Relaxed surfaces of La16TbIr15O48 (P1)

Miller indices refer to the conventional cell with roughly a = 11.8 Å, b = 9.6 Å, c = 12.4 Å, alpha = 120.0°, beta = 61.8°, gamma = 90.1°. A slab's termination, or an adsorbate's site, needn't be the most stable one. Unless it was free, the lattice is the bulk crystal's, which may come from another functional.

A (100) slab (30 Ir, 32 La, 96 O and 2 Tb atoms), relaxed in r2SCAN with the first 94 atoms held:
160
Lattice="9.6366 0 0 3.4595 10.7971 0 0 0 35.5118" pbc="T T F"
O 3.692 9.27 12.092
Ir 9.641 3.266 12.223
O 2.348 6.61 12.186
Ir 11.355 8.63 12.223
O 10.725 10.652 12.338
O 9.379 8.039 12.353
La 5.007 7.367 12.51
O 4.56 4.775 12.6
O 7.67 2.828 12.724
O 2.468 0.252 12.88
O 9.468 5.179 13.143
La 3.243 2.477 13.272
Ir 8.091 6.793 13.358
Ir 6.36 1.387 13.455
La 9.503 0.268 13.686
O 6.772 8.399 13.769
O 10.244 2.492 14.081
O 8.528 10.748 14.178
Tb 11.26 6.182 14.294
O 11.616 8.598 14.298
O 6.769 5.549 14.457
O 5.446 2.869 14.619
Ir 4.781 4.873 14.672
O 4.139 6.87 14.698
Ir 6.583 10.276 14.714
O 2.769 4.302 14.859
La 8.036 3.618 14.999
O 7.653 1.007 15.088
O 9.074 7.206 15.056
O 4.633 9.876 15.215
O 2.915 1.321 15.603
La 9.82 9.553 15.657
Ir 1.547 2.919 15.892
Ir 3.351 8.376 15.888
La 6.285 7.312 16.086
O 9.942 4.443 16.227
O 11.741 6.945 16.496
O 7.21 9.523 16.591
O 4.994 4.975 16.766
La 4.618 2.377 16.866
O 9.873 1.718 16.973
O 11.989 9.857 17.061
Ir 7.895 1.099 17.173
La 9.611 6.5 17.177
O 7.243 3.132 17.281
O 5.929 0.478 17.358
La 4.981 10.61 17.501
O 4.573 8.02 17.586
O 2.4 3.466 17.751
O 7.472 5.989 17.76
O 9.299 8.576 18.102
La 3.269 5.672 18.257
Ir 8.057 10.11 18.436
Ir 6.228 4.597 18.454
La 9.423 3.43 18.676
O 3.218 0.885 18.756
O 4.965 3.1 19.162
O 8.125 1.19 19.267
O 10.268 5.75 19.256
O 6.749 8.801 19.438
La 11.197 9.408 19.352
Ir 3.01 2.722 19.648
O 5.382 6.103 19.632
Ir 4.774 8.132 19.676
O 4.135 10.143 19.743
O 2.809 7.449 19.897
O 7.597 4.283 20.055
La 7.946 6.874 20.092
O 1.057 2.26 20.193
O 8.994 10.519 20.271
O 2.821 4.585 20.611
La 6.3 1.936 20.699
Ir 9.403 0.82 20.925
Ir 11.161 6.199 21.001
La 6.351 10.543 21.099
O 9.831 7.854 21.264
O 3.657 1.959 21.486
O 11.572 10.166 21.626
O 5.027 8.217 21.757
La 4.57 5.631 21.856
O 9.848 4.97 22.024
O 8.504 2.311 22.117
Ir 7.874 4.331 22.154
Ir 9.619 9.764 22.155
O 5.898 3.739 22.284
O 7.244 6.352 22.269
La 1.526 3.068 22.442
O 1.079 0.475 22.532
O 7.649 9.325 22.656
O 2.446 6.749 22.812
O 5.987 0.88 23.074
La 3.222 8.975 23.203
Ir 4.61 2.493 23.29
Ir 6.338 7.885 23.386
O 5.379 7.652 8.057
La 6.031 9.757 8.221
O 9.153 1.99 8.55
O 5.179 0.143 8.624
Ir 8.831 9.157 8.74
Ir 7.891 3.597 8.895
La 3.116 7.543 8.862
O 6.514 5.016 9.052
O 8.262 7.429 9.118
Ir 4.525 1.754 9.246
O 6.495 2.218 9.247
O 3.926 9.918 9.272
La 1.473 2.939 9.352
O 1.934 5.471 9.383
O 2.675 0.893 9.665
Ir 6.411 6.905 9.714
O 3.961 3.495 9.926
La 8.134 0.396 9.954
O 11.118 8.516 10.19
O 4.486 6.54 10.341
O 9.132 3.998 10.35
O 6.253 8.9 10.591
La 9.72 6.313 10.773
Ir 3.172 5.089 11.015
Ir 4.941 10.494 11.007
La 6.165 3.871 11.198
O 9.815 1.346 11.35
O 7.182 6.16 11.532
O 1.92 3.601 11.65
O 5.09 1.644 11.917
La 8.074 10.025 11.87
O 3.349 4.137 23.608
La 9.508 6.764 23.618
O 10.215 9.024 23.904
O 5.164 6.366 24.124
O 8.072 4.276 24.209
O 3.29 1.32 24.339
Tb 7.728 1.902 24.394
O 5.501 9.41 24.514
Ir 1.362 0.622 24.61
O 10.162 2.486 24.615
Ir 3.225 5.939 24.621
O 7.56 7.246 24.869
La 8.265 10.31 24.915
O 12.577 10.707 24.908
O 5.575 2.756 25.035
O 10.911 5.497 25.028
Ir 9.56 4.099 25.732
La 6.318 5.054 25.829
O 3.115 7.797 25.757
O 6.821 0.28 26.02
Ir 11.473 9.427 26.053
La 3.235 2.718 26.439
O 3.882 5.158 26.404
O 1.945 0.592 26.534
O 8.051 2.971 26.478
Ir 8.315 7.613 26.72
O 8.931 5.687 26.836
La 5.186 9.045 26.778
O 10.118 8.29 26.882
O 7.532 9.422 26.906
O 6.437 7.047 27.148
O 1.309 3.908 27.219
La 11.413 6.129 27.215
La 6.906 1.587 27.826
O 4.991 2.405 27.908

A (100) slab (30 Ir, 32 La, 96 O and 2 Tb atoms), relaxed in r2SCAN with the first 92 atoms held:
160
Lattice="9.6366 0 0 3.4595 10.7971 0 0 0 35.3372" pbc="T T F"
O 3.692 9.27 12.092
Ir 9.641 3.266 12.223
O 2.348 6.61 12.186
Ir 11.355 8.63 12.223
O 10.725 10.652 12.338
O 9.379 8.039 12.353
La 5.007 7.367 12.51
O 4.56 4.775 12.6
O 7.67 2.828 12.724
O 2.468 0.252 12.88
O 9.468 5.179 13.143
La 3.243 2.477 13.272
Ir 8.091 6.793 13.358
Ir 6.36 1.387 13.455
La 9.503 0.268 13.686
O 6.772 8.399 13.769
O 10.244 2.492 14.081
O 8.528 10.748 14.178
Tb 11.26 6.182 14.294
O 11.616 8.598 14.298
O 6.769 5.549 14.457
O 5.446 2.869 14.619
Ir 4.781 4.873 14.672
O 4.139 6.87 14.698
Ir 6.583 10.276 14.714
O 2.769 4.302 14.859
La 8.036 3.618 14.999
O 7.653 1.007 15.088
O 9.074 7.206 15.056
O 4.633 9.876 15.215
O 2.915 1.321 15.603
La 9.82 9.553 15.657
Ir 1.547 2.919 15.892
Ir 3.351 8.376 15.888
La 6.285 7.312 16.086
O 9.942 4.443 16.227
O 11.741 6.945 16.496
O 7.21 9.523 16.591
O 4.994 4.975 16.766
La 4.618 2.377 16.866
O 9.873 1.718 16.973
O 11.989 9.857 17.061
Ir 7.895 1.099 17.173
La 9.611 6.5 17.177
O 7.243 3.132 17.281
O 5.929 0.478 17.358
La 4.981 10.61 17.501
O 4.573 8.02 17.586
O 2.4 3.466 17.751
O 7.472 5.989 17.76
O 9.299 8.576 18.102
La 3.269 5.672 18.257
Ir 8.057 10.11 18.436
Ir 6.228 4.597 18.454
La 9.423 3.43 18.676
O 3.218 0.885 18.756
O 4.965 3.1 19.162
O 8.125 1.19 19.267
O 10.268 5.75 19.256
O 6.749 8.801 19.438
La 11.197 9.408 19.352
Ir 3.01 2.722 19.648
O 5.382 6.103 19.632
Ir 4.774 8.132 19.676
O 4.135 10.143 19.743
O 2.809 7.449 19.897
O 7.597 4.283 20.055
La 7.946 6.874 20.092
O 1.057 2.26 20.193
O 8.994 10.519 20.271
O 2.821 4.585 20.611
La 6.3 1.936 20.699
Ir 9.403 0.82 20.925
Ir 11.161 6.199 21.001
La 6.351 10.543 21.099
O 9.831 7.854 21.264
O 3.657 1.959 21.486
O 11.572 10.166 21.626
O 5.027 8.217 21.757
La 4.57 5.631 21.856
O 9.848 4.97 22.024
O 8.504 2.311 22.117
Ir 7.874 4.331 22.154
Ir 9.619 9.764 22.155
O 5.898 3.739 22.284
O 7.244 6.352 22.269
La 1.526 3.068 22.442
O 1.079 0.475 22.532
O 7.649 9.325 22.656
O 2.446 6.749 22.812
O 5.987 0.88 23.074
La 3.222 8.975 23.203
O 10.944 8.105 6.992
Ir 9.417 7.79 7.754
O 6.095 2.537 8.038
O 5.464 7.742 8.113
La 6.425 9.85 8.436
O 8.826 1.926 8.626
La 3.147 7.663 8.738
O 8.023 7.398 8.782
Ir 7.606 3.386 8.894
Ir 4.695 1.901 9.112
O 6.535 5.016 9.156
O 4.004 10.009 9.232
O 5.233 0.078 9.421
La 1.36 2.884 9.394
O 1.98 5.523 9.414
O 3.777 3.493 9.735
Ir 6.409 6.897 9.685
O 2.704 0.948 9.821
La 8.006 0.208 9.967
O 11.114 8.566 10.206
O 9.099 4.038 10.302
O 4.525 6.561 10.328
O 6.318 8.864 10.583
La 9.767 6.296 10.708
Ir 3.203 5.092 10.984
Ir 4.944 10.499 11.005
O 9.808 1.322 11.312
La 6.181 3.865 11.283
O 7.153 6.184 11.542
O 1.923 3.623 11.636
La 8.127 10.091 11.808
O 5.094 1.698 11.926
Ir 4.616 2.486 23.38
Ir 6.353 7.869 23.38
La 9.519 6.775 23.601
O 3.28 4.091 23.74
O 10.223 9.009 23.904
O 5.137 6.368 24.116
O 7.985 4.228 24.225
O 3.285 1.228 24.288
Tb 7.841 1.865 24.288
O 5.504 9.387 24.536
Ir 1.339 0.592 24.588
O 10.163 2.529 24.617
Ir 3.194 5.958 24.671
O 7.578 7.283 24.886
La 8.211 10.248 24.862
O 12.537 10.715 24.885
O 10.863 5.559 25.115
O 5.37 2.597 25.379
Ir 9.45 4.175 25.783
La 6.294 5.269 25.816
O 3.113 7.795 25.802
O 6.826 0.261 25.994
La 2.683 2.936 26.019
Ir 11.474 9.413 26.065
O 1.884 0.715 26.55
O 7.974 2.997 26.528
O 3.813 5.146 26.499
Ir 8.25 7.746 26.758
La 5.111 9.189 26.812
O 8.769 5.76 26.89
O 10.082 8.344 26.948
O 7.514 9.588 26.984
O 6.332 7.19 27.137
La 6.412 1.822 27.311
La 11.314 6.244 27.283
O 10.785 4.038 27.356

A (001) slab (30 Ir, 32 La, 96 O and 2 Tb atoms), relaxed in r2SCAN with the first 92 atoms held:
160
Lattice="9.6366 0 0 0.0216 11.8681 0 0 0 35.0377" pbc="T T F"
O 3.255 3.191 12.412
O 8.135 5.75 12.415
O 3.245 9.151 12.444
O 8.041 11.711 12.351
Ir 0.335 0.046 13.036
Ir 5.22 3.005 13.033
Ir 0.449 5.95 13.023
Ir 5.221 8.936 13.01
O 2.29 0.246 13.619
O 7.195 8.695 13.617
O 7.199 2.834 13.66
O 2.394 6.14 13.711
O 0.24 4.198 14.078
O 4.978 4.8 14.097
O 0.168 10.089 14.067
O 4.944 10.719 14.119
La 6.749 0.472 14.16
La 6.828 6.379 14.246
La 1.944 2.563 14.27
La 1.917 8.474 14.261
O 4.591 7.733 14.639
O 9.362 1.226 14.697
O 4.568 1.802 14.674
O 9.43 7.062 14.674
Ir 8.509 8.878 15.205
Ir 3.554 0.018 15.258
Ir 8.509 3.081 15.257
Ir 3.685 5.959 15.31
O 7.615 10.584 15.785
O 2.772 4.173 15.912
O 7.57 4.83 15.891
O 2.729 10.076 15.874
O 7.267 1.967 16.349
La 5.362 3.446 16.331
La 0.569 5.516 16.322
La 5.293 9.269 16.268
La 0.616 11.463 16.266
O 7.179 7.752 16.445
O 2.32 1.224 16.499
O 2.374 7.141 16.479
O 4.819 11.705 16.803
O 4.996 5.782 16.915
O 0.156 9.118 16.855
O 0.094 3.188 16.98
Ir 2.121 8.929 17.548
La 6.937 0.045 17.55
Ir 2.107 3.033 17.56
Ir 6.966 5.961 17.556
O 4.095 2.842 18.243
O 8.919 6.183 18.183
O 4.096 8.762 18.238
O 9.066 0.372 18.295
O 1.886 4.82 18.612
O 1.92 10.739 18.599
O 6.794 4.144 18.654
La 3.611 0.514 18.827
La 3.698 6.418 18.786
La 8.544 8.501 18.793
O 6.646 10.003 18.781
Tb 8.585 2.632 18.863
O 1.465 1.917 19.217
O 6.341 7.125 19.219
O 1.482 7.772 19.194
O 6.4 1.434 19.303
Ir 0.677 0.097 19.826
Ir 0.573 5.975 19.78
Ir 5.416 3.08 19.886
Ir 5.405 8.883 19.882
O 9.31 4.161 20.375
O 4.464 4.882 20.426
O 9.337 10.172 20.423
O 4.557 10.749 20.401
La 2.333 3.476 20.831
La 7.107 5.554 20.838
La 2.329 9.392 20.812
O 8.942 1.306 20.882
La 7.167 11.513 20.937
O 4.098 1.858 21.005
O 8.932 7.161 20.998
O 4.025 7.755 21.022
O 1.864 5.8 21.386
O 6.736 9.147 21.447
O 6.705 3.24 21.479
O 1.98 11.707 21.45
Ir 8.681 3.025 22.045
Ir 3.909 0.039 22.059
Ir 3.816 6.003 22.071
Ir 8.701 8.962 22.068
O 5.853 0.229 22.746
O 1.018 2.784 22.652
O 5.771 6.203 22.654
O 1.043 8.791 22.695
La 4.366 5.327 7.997
O 5.929 3.865 8.131
O 6.261 9.073 8.297
Ir 7.798 3.314 8.805
O 6.993 1.585 8.962
Ir 7.917 9.378 9.025
O 8.401 11.178 9.284
O 5.408 6.422 9.437
O 0.405 8.96 9.426
O 0.169 2.715 9.466
La 0.789 0.474 9.624
O 3.158 4.2 9.558
O 8.122 4.968 9.718
La 0.403 6.615 9.815
La 4.973 2.506 9.934
O 3.181 10.188 9.873
Tb 4.842 8.641 9.977
O 2.788 7.334 10.087
O 2.905 1.322 10.211
O 7.921 7.655 10.157
Ir 7.338 0.5 10.554
Ir 1.915 3.031 10.815
Ir 6.824 6.081 10.82
Ir 1.879 9.024 10.88
O 1.097 4.884 11.35
O 5.796 4.262 11.405
O 5.794 10.043 11.441
O 1.045 10.861 11.43
La 3.625 5.623 11.734
La 8.553 3.407 11.766
La 8.481 9.4 11.843
La 3.773 11.493 11.822
O 5.736 1.292 11.885
O 5.436 7.241 11.886
O 0.661 1.845 12.032
O 0.598 7.746 12.003
O 8.439 10.791 22.951
La 0.559 0.462 23.226
O 3.571 4.256 23.213
O 8.536 4.736 23.199
La 5.408 2.603 23.336
La 5.315 8.638 23.293
O 3.484 10.307 23.297
O 7.962 7.822 23.593
O 3.226 1.252 23.657
O 8.027 1.947 23.683
La 0.709 6.468 23.673
O 3.268 7.107 23.708
Ir 7.128 6.002 24.17
Ir 7.279 0.039 24.284
Ir 2.074 3.241 24.286
Ir 1.809 9.566 24.331
O 6.176 4.321 24.921
O 6.339 10.212 24.945
La 4.217 5.665 25.194
O 0.594 8.319 25.228
O 6.053 1.27 25.314
O 1.9 4.811 25.33
O 5.956 7.309 25.267
O 0.755 2.194 25.436
La 8.441 3.629 25.392
La 4.234 11.78 25.43
O 8.617 5.958 25.553
O 8.803 11.649 25.628
La 8.083 8.75 25.675
O 1.798 10.601 25.868
Ir 1.073 0.421 26.127
O 2.793 1.015 26.748

A (01-1) slab (30 Ir, 32 La, 96 O and 2 Tb atoms), relaxed in r2SCAN with the first 84 atoms held:
160
Lattice="11.3378 0 0 -5.1567 10.1314 0 0 0 33.6252" pbc="T T F"
O 7.031 2.398 12.34
O 1.557 2.799 12.363
O -1.142 7.274 12.447
O 4.649 7.779 12.361
Ir 3.128 1.624 13.02
Ir 8.807 1.556 12.972
Ir 6.192 6.545 13.011
Ir 0.602 6.531 13.063
O 7.882 5.386 13.534
O 4.71 0.375 13.626
O 10.572 0.682 13.602
O 2.422 5.719 13.677
O 7.68 0.136 14.028
O -0.592 5.124 14.013
O 6.974 8.24 14.011
O 3.933 3.258 14.073
La 0.146 2.847 14.242
La 6.289 3.63 14.209
La 3.227 7.94 14.235
La -1.998 8.705 14.263
O 1.986 0.9 14.635
O 8.879 2.863 14.618
O 0.636 7.943 14.645
O 5.088 5.907 14.709
Ir -2.298 4.858 15.205
Ir -4.887 9.939 15.178
Ir 0.803 9.961 15.212
Ir 3.398 4.886 15.279
O 4.765 8.914 15.746
O 6.118 1.827 15.835
O 1.667 3.81 15.83
O -2.136 6.877 15.787
La 8.737 1.073 16.245
La 3.516 1.854 16.202
La 0.483 6.108 16.159
La 6.613 6.888 16.233
O -0.259 1.442 16.375
O 7.334 4.56 16.415
O -0.943 9.681 16.379
O 2.871 6.562 16.46
O 4.44 4.023 16.848
O -1.048 4.314 16.816
O -3.93 9.117 16.794
O 2.043 9.396 16.809
Ir 3.689 8.247 17.441
Ir -2.119 8.276 17.386
Ir 0.54 3.063 17.461
Ir 6.202 3.157 17.48
O -0.414 7.446 17.994
O 2.12 1.91 18.092
O 7.974 2.281 18.128
O 5.205 7.01 18.122
O -3.205 6.847 18.54
O 5.019 1.799 18.563
O 1.234 4.566 18.59
La 0.574 9.696 18.632
O 4.364 9.893 18.556
La 0.526 0.171 18.693
La 8.838 4.489 18.683
La 3.697 5.157 18.704
O 2.607 7.593 18.993
O 6.235 4.492 19.124
O -2.001 9.569 19.074
O -0.576 2.495 19.187
Ir 3.286 1.446 19.734
Ir 8.992 1.446 19.738
La 0.725 6.502 19.722
Ir 6.396 6.496 19.735
O 7.238 0.417 20.331
O 6.553 8.51 20.336
O 3.335 3.429 20.397
O -1.133 5.384 20.458
La 6.095 2.725 20.795
Tb 0.926 3.346 20.786
La -2.256 7.822 20.762
La 3.979 8.511 20.763
O 1.555 1.169 20.918
O 8.44 3.106 20.9
O 4.648 6.143 20.915
O 0.212 8.371 20.971
O 9.972 0.584 21.336
O 4.498 0.985 21.359
O 1.798 5.46 21.443
O 7.589 5.964 21.357
O 2.754 4.874 7.036
Ir 4.171 4.228 7.788
O -3.53 9.701 8.549
O -0.761 6.652 8.629
Ir 6.116 9.151 8.684
O 7.897 6.624 8.758
O -0.892 9.958 8.91
O 5.337 3.723 9.024
La 1.325 5.842 8.964
Ir -2.078 5.278 9.126
Ir 0.923 10.053 9.129
O -0.704 3.875 9.237
O 6.781 1.638 9.339
O 2.021 8.571 9.274
O 4.605 8.58 9.462
La 2.615 1.511 9.726
La 9.268 1.964 9.8
O 2.015 3.745 9.827
La 5.96 6.229 9.761
La -2.101 8.089 10.02
O 3.325 6.31 10.214
O 0.219 1.403 10.32
O 7.967 4.119 10.272
Ir 6.212 3.131 10.67
Ir 3.292 8.204 10.818
Ir 0.349 3.341 10.871
O 8.708 0.193 11.338
O 4.338 2.202 11.315
O 0.514 5.363 11.359
O 7.322 7.251 11.444
O 2.545 0.004 11.787
La 3.212 4.57 11.852
O 5.607 4.831 11.855
La 6.328 9.605 11.86
La 6.203 0.118 11.973
O -1.411 2.989 11.997
Tb -1.933 5.195 11.959
O 1.765 7.965 12.123
Ir -4.721 9.934 21.948
Ir -2.241 4.71 21.987
Ir 3.553 4.7 22.042
Ir 0.911 9.922 21.994
O -0.597 3.496 22.407
O 5.406 4.006 22.56
O 2.374 8.623 22.56
O -2.936 9.172 22.551
O 2.383 3.336 22.941
O -1.446 6.335 22.986
O 5.528 8.517 22.974
O 6.837 1.34 23.155
La 3.214 1.134 23.444
La 9.224 1.826 23.365
La 6.151 6.149 23.366
O 0.466 1.174 23.536
O 3.567 6.134 23.542
La 0.916 6.726 23.457
O 7.838 4.145 23.64
O -0.17 9.195 23.583
Ir 0.642 3.393 24.006
Ir -1.939 8.123 24.047
Ir 3.745 8.204 24.065
Ir 6.014 2.984 24.166
O -3.578 7.195 24.763
O 3.839 10.087 24.854
O -1.067 3.198 25.084
O 1.352 4.751 25.103
La 6.524 9.304 25.07
O -2.503 9.734 25.144
La 1.413 9.927 25.127
O 5.126 1.74 25.232
O 5.387 4.548 25.219
La -1.995 5.27 25.215
O -0.735 7.164 25.34
O 2.196 7.707 25.282
O 5.013 7.489 25.48
La 3.524 5.629 25.788

A (101) slab (30 Ir, 32 La, 96 O and 2 Tb atoms), relaxed in r2SCAN with the first 87 atoms held:
160
Lattice="9.6366 0 0 3.4811 10.8222 0 0 0 35.1984" pbc="T T F"
O 5.429 4.554 12.184
La 11.559 7.229 12.319
Ir 8.487 8.338 12.43
Ir 6.707 2.885 12.503
La 5.34 9.435 12.716
O 8.02 1.274 12.825
O 4.547 7.147 13.177
O 9.709 9.835 13.289
O 3.291 0.937 13.412
La 3.604 3.536 13.438
O 7.998 4.129 13.534
Ir 9.95 4.813 13.742
O 9.34 6.849 13.671
Ir 11.722 10.234 13.738
O 0.961 2.823 13.771
O 2.269 5.41 13.895
La 6.727 5.986 14.005
O 7.246 8.636 13.961
O 5.807 2.383 14.345
O 4.073 10.7 14.273
O 11.935 8.353 14.664
Tb 5.083 0.279 14.79
Ir 1.914 1.38 14.978
Ir 3.532 6.653 14.988
La 8.467 2.387 15.168
O 4.901 5.06 15.336
O 7.599 0.182 15.581
O 3.202 2.798 15.722
O 9.761 4.669 15.833
La 10.21 7.261 15.896
O 4.776 7.843 15.99
O 6.378 10.809 16.032
Ir 5.178 3.152 16.213
La 6.915 8.582 16.227
O 7.572 6.376 16.365
O 9.045 9.383 16.364
La 3.589 9.905 16.538
O 0.595 1.641 16.615
O 7.152 3.526 16.749
O 2.686 6.17 16.838
O 5.439 1.235 17.008
La 1.874 3.942 17.288
Ir 10.292 10.509 17.436
Ir 8.465 4.953 17.47
La 5.25 6.055 17.728
O 11.513 8.81 17.784
O 4.548 3.85 18.114
O 9.749 6.463 18.178
La 3.643 0.367 18.425
O 8.092 0.902 18.545
O 6.603 8.557 18.499
Ir 10.043 1.52 18.714
O 9.387 3.509 18.694
Ir 11.714 6.937 18.717
O 4.513 10.321 18.768
O 2.35 2.199 18.933
La 6.785 2.776 19.029
O 7.135 5.369 19.093
O 4.053 7.421 19.236
O 9.293 10.022 19.261
O 2.331 5.06 19.621
La 8.501 7.741 19.76
Ir 3.642 3.433 19.965
Ir 5.361 8.86 20.04
La 11.922 9.917 20.127
O 4.935 1.784 20.265
O 11.076 7.674 20.589
O 6.693 10.312 20.681
O 9.834 1.436 20.757
La 10.162 4.035 20.892
O 4.953 4.676 20.996
O 6.298 7.339 21.143
O 7.527 3.298 21.227
Ir 6.923 5.31 21.199
Ir 8.658 10.729 21.177
O 8.876 5.955 21.359
La 3.655 6.588 21.495
O 3.982 9.192 21.609
O 7.156 0.336 21.666
O 2.729 2.953 21.787
O 8.888 8.844 22.092
La 1.901 0.697 22.228
Ir 8.466 1.806 22.339
Ir 10.167 7.175 22.412
La 5.318 2.903 22.625
O 1.842 5.563 22.734
O 4.525 0.615 23.086
O 8.985 2.687 7.089
La 1.896 1.787 8.148
O 4.896 10.364 8.347
O 3.206 4.14 8.509
La 3.618 6.636 8.646
O 6.624 1.762 8.665
Ir 8.366 2.398 8.693
O 8.337 7.434 8.67
O 9.378 9.816 8.859
O 10.886 6.093 8.965
O 12.08 8.742 8.996
Ir 10.207 8.072 9.075
La 7.03 9.351 9.111
O 3.719 1.116 9.28
O 10.242 3.124 9.415
O 5.775 5.68 9.426
La 5.126 3.325 9.715
O 8.763 0.859 9.971
La 8.395 5.585 10.04
Ir 3.73 9.959 9.992
Ir 1.949 4.534 10.114
O 4.982 8.274 10.249
O 7.649 3.308 10.706
O 3.256 5.959 10.824
La 10.204 10.728 10.794
O 9.685 7.625 10.931
O 1.502 0.363 11.102
Ir 3.432 1.03 11.318
O 2.795 3.003 11.254
Ir 5.214 6.408 11.276
O 7.544 9.828 11.332
O 5.372 1.7 11.497
La 9.83 2.323 11.666
O 10.172 4.9 11.668
O 7.206 6.832 11.734
O 12.291 9.481 11.816
O 9.673 3.274 23.195
O 6.656 5.231 23.314
La 7.121 7.813 23.363
O 11.379 8.512 23.432
O 9.375 0.353 23.529
Ir 2.015 3.725 23.591
O 4.231 7.152 23.708
Ir 3.709 9.128 23.65
O 5.693 9.679 23.773
O 7.279 2.19 24.044
O 3.964 4.208 24.027
La 10.097 10.395 24.003
O 9.23 6.591 24.127
O 2.237 1.864 24.601
Tb 8.453 4.537 24.577
Ir 5.165 5.679 24.828
Ir 3.431 0.09 24.927
La 11.565 6.698 25.084
O 8.158 9.276 25.257
O 10.956 4.377 25.39
O 6.394 7.175 25.575
La 0.464 0.755 25.698
O 3.307 9.045 25.697
O 5.855 4.091 25.853
O 4.645 1.378 25.966
O 7.847 0.211 26.156
La 3.429 3.506 26.168
O 3.86 6.008 26.404
La 6.66 2.175 26.545
O 5.726 10.389 26.539
Ir 8.082 7.735 26.618
O 8.716 3.49 26.821
Ir 11.147 9.169 26.798
La 4.995 8.161 27.005
Ir 8.383 5.212 27.419
O 9.688 8.358 27.446
O 7.453 6.646 28.075

A (11-1) slab (30 Ir, 32 La, 96 O and 2 Tb atoms), relaxed in r2SCAN with the first 60 atoms held:
160
Lattice="11.3378 0 0 3.2407 14.9543 0 0 0 28.5317" pbc="T T F"
O 8.74 12.768 12.018
O 2.264 2.603 12.147
Tb 12.564 13.028 12.072
O 7.984 3.028 12.307
Ir 12.086 4.001 12.348
Ir 6.278 4.057 12.321
O 5.192 2.222 12.383
O 4.467 5.085 12.354
O 7.454 5.786 12.362
O 10.44 5.299 12.534
La 3.387 9.704 12.638
O 7.174 10.135 12.751
O 12.12 9.491 12.948
O 10.505 14.853 13.036
Ir 3.456 1.222 13.126
La 9.123 1.234 13.12
La 9.53 10.35 13.083
O 11.004 2.545 13.194
La 11.978 7.083 13.171
O 9.359 7.932 13.297
O 2.982 7.3 13.497
La 6.757 7.733 13.606
O 11.123 12.159 13.6
O 2.649 11.662 13.825
O 1.707 0.23 13.857
O 5.662 12.339 13.915
Ir 3.843 13.357 13.912
Ir 9.433 13.399 13.879
O 13.437 14.322 13.868
O 7.89 14.776 14.103
La 8.971 4.442 14.17
O 1.423 4.645 14.228
O 6.397 4.075 14.447
O 4.908 9.519 14.487
La 3.767 4.89 14.584
Ir 12.28 10.732 14.617
La 6.142 1.664 14.745
Ir 6.638 10.71 14.693
O 3.612 2.469 14.818
O 8.328 11.868 14.852
O 5.361 6.64 15.15
O 8.609 1.977 15.242
La 1.038 2.214 15.16
Ir 3.781 7.941 15.339
O 11.214 6.915 15.402
Ir 9.443 8.005 15.412
O 7.68 9.077 15.427
O 10.575 9.766 15.404
O 8.259 6.268 15.46
O 2.193 9.328 15.577
La 6.468 13.777 15.696
O 10.214 14.152 15.698
O 10.479 4.101 16.041
O 3.876 13.534 16.026
La 3.724 11.157 16.131
Ir 6.527 5.282 16.182
Ir 12.233 5.279 16.186
La 12.58 14.372 16.179
O 12.442 11.994 16.297
O 2.665 6.449 16.376
O 10.6 0.863 7.884
Ir 0.631 2.147 8.234
O 10.648 3.491 8.179
La 5.953 11.144 8.28
O 9.747 11.079 8.329
O 3.608 10.783 8.433
O 1.927 0.842 8.468
La 12.026 11.661 8.729
O 1.906 3.546 8.838
La 3.349 8.482 8.81
O 12.143 9.181 8.76
O 5.752 8.79 8.996
La 9.622 8.883 9.121
O 13.73 13.294 9.061
Ir 6.518 14.751 9.06
Ir 9.58 0.105 9.171
O 4.481 1.341 9.367
O 5.361 12.961 9.36
O 7.99 1.185 9.53
La 11.677 5.169 9.592
O 4.003 6.19 9.577
O 8.027 13.581 9.557
O 9.065 5.734 9.741
O 7.507 10.844 9.918
La 8.727 3.352 9.976
La 6.341 6.36 10.125
Ir 9.252 11.982 10.144
Ir 3.623 12.071 10.087
O 6.271 3.988 10.233
La 3.794 3.463 10.328
O 10.979 13.071 10.339
O 7.994 8.113 10.616
O 10.966 7.587 10.733
La 6.068 0.262 10.798
O 11.075 3.281 10.779
O 2.515 8.368 10.844
Ir 12.079 9.391 10.838
O 10.247 10.341 10.833
Ir 6.395 9.417 10.892
O 13.205 11.174 10.885
O 9.743 0.081 11.1
O 4.856 10.755 11.113
La 0.876 0.777 11.32
O 1.864 5.514 11.343
O 3.221 0.026 11.596
Ir 3.535 6.691 11.56
Ir 9.223 6.704 11.559
La 6.424 12.621 11.706
O 5.237 7.89 11.779
O 3.738 13.338 11.789
O 6.118 11.392 16.557
O 10.874 1.247 16.757
La 9.798 11.792 16.764
O 2.567 0.838 16.893
Ir 3.657 2.618 16.921
O 5.487 1.649 16.983
Ir 9.331 2.646 17.041
O 1.868 3.627 16.953
O 4.795 4.414 17.036
O 4.513 8.639 17.124
O 7.723 3.933 17.304
La 12.101 8.374 17.308
O 9.503 8.006 17.422
O 8.039 13.763 17.546
Ir 4.086 14.841 17.673
Ir 9.744 14.936 17.707
La 9.302 5.719 17.812
O 6.632 6.367 17.848
La 6.941 8.891 17.751
O 8.225 1.144 17.972
O 11.712 5.83 18.069
Tb 4.336 6.597 18.051
O 2.668 10.923 18.272
Ir 6.887 12.093 18.341
Ir 12.429 12.201 18.324
O 11.228 10.535 18.377
O 13.643 13.926 18.408
O 8.477 10.746 18.467
O 10.769 13.348 18.476
O 5.455 13.538 18.559
La 6.009 3.162 18.813
O 10.16 3.311 18.902
O 3.587 2.807 18.97
O 2.531 7.872 18.984
La 3.589 0.424 19.115
La 1.227 3.812 19.102
O 5.78 10.693 19.094
O 1.002 1.208 19.303
La 10.008 1.011 19.444
O 5.921 0.896 19.452
O 5.487 8.045 19.558
Ir 9.825 9.748 19.59
La 3.856 9.736 19.72
Ir 12.543 7.498 20.392
O 11.151 8.666 20.383
O 8.443 8.7 20.454
Ir 7.046 7.543 20.628
O 2.334 5.931 20.672
Ir 4.146 5.653 20.852
O 5.881 6.126 21.026
